Relaxed structures: P42/mnm IrO2(100) on P63/mmc Er(0001)

4 cells of IrO2(100) on 5 of Er(0001), with [001] along [1-100]; the film is strained by −0.2% and −2.2% in the plane and +1.5% along its normal. The learned potential PET-MAD placed the film on the substrate, for up to three pairs of terminations. DFT then relaxed up to 6 Å on each side of the interface, with the rest of the substrate held and the rest of the film rigid, and the same atoms of each slab alone.

The interface (25 Er, 24 Ir and 48 O atoms), relaxed in r2SCAN+rVV10:
97
Lattice="0 6.1808 0 -8.9212 -3.0904 0 0 0 40.32" pbc="T T F"
Er -7.136 -2.074 6.976
Er -5.352 1.017 6.976
Er -1.784 1.017 6.976
Er -3.568 4.107 6.976
Er 0 4.107 6.976
Er -5.352 -1.033 9.749
Er -7.136 2.058 9.749
Er -3.568 2.058 9.749
Er 0.001 2.057 9.749
Er -1.784 5.148 9.749
Er -7.137 -2.06 12.637
Er -5.353 1.03 12.637
Er -1.784 1.03 12.637
Er -3.568 4.121 12.637
Er 0 4.12 12.637
Er -6.913 2.175 15.217
Er -1.768 5.216 15.266
Er -3.391 2.157 15.352
Er -5.29 -0.973 15.521
Er -8.734 -0.836 15.599
Er -8.678 2.594 17.926
Er -5.344 2.207 18.426
O -8.659 -1.823 19.181
Er -6.399 -0.974 19.183
Er -2.365 3.874 19.251
O -4.616 3.928 19.522
O -0.337 4.449 19.589
O -5.094 0.728 19.829
Ir -7.886 2.74 20.435
Ir -8.337 -0.241 20.577
Er -1.467 0.85 20.698
Ir -3.958 -0.702 20.754
Ir -4.02 2.342 20.767
O -7.215 -1.818 21.355
O -3.037 3.916 21.565
O -7.665 1.227 21.693
O -3.368 0.844 21.881
O -1.138 2.398 22.359
O -5.476 2.604 22.403
O -1.133 5.617 22.355
O -5.453 -0.486 22.455
Ir -6.383 -2.019 23.199
Ir -6.415 1.063 23.215
Ir -1.972 4.008 23.233
Ir -2.016 0.921 23.368
O -7.348 -0.507 24.038
O -7.339 2.596 24.043
O -2.878 -0.645 24.149
O -2.877 2.514 24.143
O -5.123 0.989 24.685
O -0.622 0.988 24.687
O -5.16 4.077 24.72
O -0.637 4.081 24.659
Ir -4.222 -0.569 25.527
Ir -8.653 -0.548 25.501
Ir -8.649 2.538 25.501
Ir -4.221 2.532 25.526
O -7.778 -2.102 26.374
O -7.778 0.989 26.374
O -3.318 0.989 26.374
O -3.318 4.079 26.374
O -5.547 -0.556 26.941
O -5.547 2.534 26.941
O -1.087 2.534 26.941
O -1.087 5.625 26.941
Ir -6.441 -2.097 27.792
Ir -6.441 0.993 27.792
Ir -1.98 0.993 27.792
Ir -1.98 4.083 27.792
O -7.328 -0.553 28.658
O -2.868 -0.553 28.658
O -7.328 2.537 28.658
O -2.868 2.537 28.658
O -5.101 0.993 29.213
O -0.64 0.993 29.213
O -5.101 4.084 29.213
O -0.64 4.084 29.213
Ir -8.665 -0.551 30.08
Ir -4.204 -0.551 30.08
Ir -8.665 2.539 30.08
Ir -4.204 2.539 30.08
O -7.751 -2.096 30.927
O -7.751 0.994 30.927
O -3.29 0.994 30.927
O -3.29 4.085 30.927
O -5.536 -0.553 31.499
O -5.536 2.538 31.499
O -1.075 2.538 31.499
O -1.075 5.628 31.499
Ir -6.472 -2.097 32.36
Ir -6.472 0.993 32.36
Ir -2.011 0.993 32.36
Ir -2.011 4.084 32.36
O -6.998 -0.552 33.39
O -2.538 -0.552 33.39
O -6.998 2.538 33.39
O -2.538 2.539 33.39

The strained slab of P42/mnm IrO2(100) alone (24 Ir and 48 O atoms), relaxed in r2SCAN+rVV10:
72
Lattice="0 6.1808 0 -8.9212 -3.0904 0 0 0 26.88" pbc="T T F"
O -4.484 1.202 6.821
O -0.024 1.201 6.821
O -4.484 4.292 6.821
O -0.024 4.292 6.821
Ir -8.237 -0.345 7.743
Ir -3.777 -0.345 7.743
Ir -8.237 2.745 7.742
Ir -3.777 2.746 7.742
O -7.253 -1.889 8.546
O -7.253 1.201 8.546
O -2.792 1.201 8.546
O -2.792 4.292 8.546
O -4.996 -0.341 9.245
O -4.996 2.75 9.245
O -0.536 2.749 9.245
O -0.536 5.84 9.245
Ir -5.978 -1.887 10.014
Ir -5.977 1.204 10.013
Ir -1.517 1.203 10.014
Ir -1.517 4.294 10.014
O -6.886 -0.342 10.866
O -2.426 -0.343 10.866
O -6.886 2.748 10.866
O -2.425 2.748 10.866
O -4.647 1.204 11.464
O -0.187 1.204 11.464
O -4.647 4.294 11.464
O -0.187 4.294 11.464
Ir -8.208 -0.341 12.306
Ir -3.747 -0.341 12.306
Ir -8.208 2.749 12.306
Ir -3.747 2.749 12.306
O -7.314 -1.886 13.158
O -7.314 1.205 13.158
O -2.854 1.205 13.158
O -2.854 4.295 13.158
O -5.083 -0.34 13.725
O -5.083 2.75 13.725
O -0.623 2.75 13.725
O -0.623 5.841 13.725
Ir -5.977 -1.881 14.577
Ir -5.977 1.209 14.577
Ir -1.516 1.209 14.577
Ir -1.516 4.3 14.577
O -6.864 -0.337 15.443
O -2.404 -0.337 15.443
O -6.864 2.753 15.443
O -2.404 2.753 15.443
O -4.637 1.209 15.998
O -0.177 1.209 15.998
O -4.637 4.3 15.998
O -0.177 4.3 15.998
Ir -8.201 -0.335 16.865
Ir -3.74 -0.335 16.865
Ir -8.201 2.755 16.865
Ir -3.74 2.755 16.865
O -7.287 -1.88 17.712
O -7.287 1.21 17.712
O -2.826 1.21 17.712
O -2.826 4.301 17.712
O -5.072 -0.337 18.283
O -5.072 2.754 18.283
O -0.612 2.754 18.283
O -0.612 5.844 18.283
Ir -6.008 -1.881 19.145
Ir -6.008 1.209 19.145
Ir -1.547 1.209 19.145
Ir -1.547 4.3 19.145
O -6.534 -0.336 20.175
O -2.074 -0.336 20.175
O -6.534 2.755 20.175
O -2.074 2.755 20.175
